Relaxed structures from a DFT study of the aqueous equilibrium [Au(H2O)2]⁺ + C5H7O2⁻ ⇌ [Au(C5H7O2)(H2O)] + H2O; ligand, in any protonation state: acetylacetonate

They can include metastable forms and fragments. Learned potentials proposed many of the starting structures.

A dissolved species (1 Au, 5 C, 9 H and 3 O atoms, singlet), relaxed in B3LYP-D4 in a continuum of water:
18
pbc="F F F"
Au 0.457 -1.341 -0.87
C 1.555 0.938 1.692
C 0.405 -0.036 1.698
O 0.217 -0.757 2.685
C -0.518 -0.144 0.529
C -0.928 1.065 -0.244
C -2.269 0.978 -0.938
O -0.269 2.106 -0.308
H 2.012 1.031 0.698
H 1.165 1.933 1.965
H 2.301 0.634 2.439
H -1.399 -0.739 0.81
H -2.526 -0.052 -1.222
H -3.035 1.331 -0.225
H -2.288 1.636 -1.817
O 1.423 -2.594 -2.346
H 2.384 -2.446 -2.389
H 1.315 -3.543 -2.159

A dissolved species (1 Au, 5 C, 9 H and 3 O atoms, singlet), relaxed in B3LYP-D4 in a continuum of water:
18
pbc="F F F"
Au 0.171 0.165 1.657
C -2.078 1.194 -0.944
C -0.693 0.595 -1.028
O 0.141 1.076 -1.8
C -0.454 -0.607 -0.175
C 0.566 -1.63 -0.555
C 1.875 -1.225 -1.182
O 0.327 -2.825 -0.351
H -2.049 2.263 -1.2
H -2.71 0.677 -1.688
H -2.537 1.047 0.044
H -1.404 -1.105 0.063
H 1.707 -1.068 -2.261
H 2.611 -2.031 -1.054
H 2.256 -0.281 -0.772
O 0.813 0.897 3.59
H 0.064 1.184 4.141
H 1.393 1.675 3.515

A dissolved species (1 Au, 5 C, 9 H and 3 O atoms, singlet), relaxed in B3LYP-D4 in a continuum of water:
18
pbc="F F F"
Au -1.51 0.427 0.537
C 0.397 -2.554 -0.085
C 0.626 -1.128 -0.533
O 0.93 -0.89 -1.705
C 0.509 -0.09 0.533
C 1.261 1.197 0.436
C 1.436 1.896 -0.888
O 1.748 1.691 1.459
H 0.058 -3.171 -0.929
H -0.314 -2.619 0.75
H 1.365 -2.951 0.268
H 0.671 -0.536 1.525
H 1.689 2.952 -0.718
H 0.546 1.808 -1.523
H 2.269 1.414 -1.426
O -3.599 0.996 0.549
H -3.893 1.304 1.425
H -4.188 0.254 0.325

A dissolved species (1 Au, 5 C, 9 H and 3 O atoms, singlet), relaxed in B3LYP-D4 in a continuum of water:
18
pbc="F F F"
Au -0.466 1.337 1.171
C 1.138 -1.766 0.392
C 1.647 -0.355 0.23
O 2.797 -0.084 0.596
C 0.809 0.735 -0.362
C -0.075 0.529 -1.553
C -0.904 -0.718 -1.734
O -0.122 1.415 -2.414
H 0.079 -1.798 0.678
H 1.749 -2.289 1.14
H 1.241 -2.292 -0.571
H 1.459 1.599 -0.561
H -1.33 -1.077 -0.789
H -1.703 -0.521 -2.462
H -0.258 -1.517 -2.135
O -1.742 1.989 2.793
H -1.632 2.936 2.992
H -2.687 1.876 2.588

A dissolved species (1 Au, 5 C, 9 H and 3 O atoms, singlet), relaxed in B3LYP-D4 in a continuum of water:
18
pbc="F F F"
Au -1.491 0.443 0.612
C 0.394 -2.543 -0.047
C 0.613 -1.119 -0.508
O 0.886 -0.888 -1.689
C 0.526 -0.075 0.555
C 1.274 1.212 0.433
C 1.426 1.899 -0.899
O 1.776 1.717 1.445
H 0.027 -3.162 -0.878
H -0.291 -2.601 0.81
H 1.372 -2.941 0.277
H 0.712 -0.516 1.545
H 1.678 2.957 -0.744
H 0.525 1.801 -1.519
H 2.251 1.414 -1.446
O -3.572 1.026 0.706
H -4.044 0.598 1.442
H -4.063 0.776 -0.097

A dissolved species (1 Au, 5 C, 9 H and 3 O atoms, singlet), relaxed in B3LYP-D4 in a continuum of water:
18
pbc="F F F"
Au -1.52 0.396 0.522
C 0.399 -2.567 -0.11
C 0.627 -1.138 -0.549
O 0.935 -0.894 -1.718
C 0.503 -0.105 0.521
C 1.249 1.187 0.434
C 1.433 1.889 -0.887
O 1.723 1.681 1.463
H 0.07 -3.181 -0.959
H -0.319 -2.637 0.719
H 1.366 -2.961 0.251
H 0.664 -0.555 1.511
H 1.678 2.946 -0.712
H 0.549 1.796 -1.53
H 2.274 1.413 -1.417
O -3.623 0.917 0.52
H -3.823 1.64 1.141
H -4.184 0.173 0.801

A dissolved species with 12 outer waters (1 Au, 5 C, 33 H and 15 O atoms, singlet), relaxed in B3LYP-D4 in a continuum of water:
54
pbc="F F F"
Au 0.4 -0.231 1.177
C 2.949 -2.745 0.626
C 2.729 -1.35 0.099
O 2.765 -1.138 -1.123
C 2.498 -0.29 1.109
C 2.885 1.12 0.881
C 3.024 1.696 -0.499
O 3.108 1.847 1.869
H 2.661 -3.49 -0.128
H 2.411 -2.917 1.569
H 4.028 -2.855 0.832
H 2.789 -0.612 2.117
H 3.208 2.776 -0.436
H 2.13 1.496 -1.103
H 3.868 1.205 -1.008
O -1.717 -0.178 1.179
H -2.13 -0.851 1.807
H -1.994 -0.422 0.243
O -0.089 3.555 -0.26
H 0.573 3.782 0.43
H -0.886 3.22 0.211
O -2.243 -0.653 -1.358
H -2.65 0.198 -1.65
H -1.336 -0.645 -1.751
O -0.397 2.307 -2.687
H -0.125 2.703 -1.825
H -0.087 1.378 -2.664
O -2.989 1.91 -1.991
H -3.637 2.22 -2.64
H -2.09 2.132 -2.357
O 1.831 4.295 1.631
H 1.422 4.459 2.494
H 2.375 3.485 1.76
O 1.925 -2.674 -3.278
H 1.567 -3.532 -3.005
H 2.326 -2.296 -2.463
O 1.761 1.339 4.261
H 2.283 1.472 3.438
H 0.973 0.861 3.96
O -3.903 -3.81 1.174
H -3.474 -4.677 1.245
H -3.786 -3.541 0.226
O -2.491 2.515 0.716
H -2.806 2.367 -0.202
H -2.266 1.616 1.031
O -3.571 -3.032 -1.42
H -4.409 -2.914 -1.892
H -3.125 -2.149 -1.456
O 0.287 -0.438 -2.441
H 0.562 -1.167 -3.032
H 1.017 -0.413 -1.794
O -2.82 -1.927 2.798
H -2.149 -2.354 3.354
H -3.19 -2.654 2.229
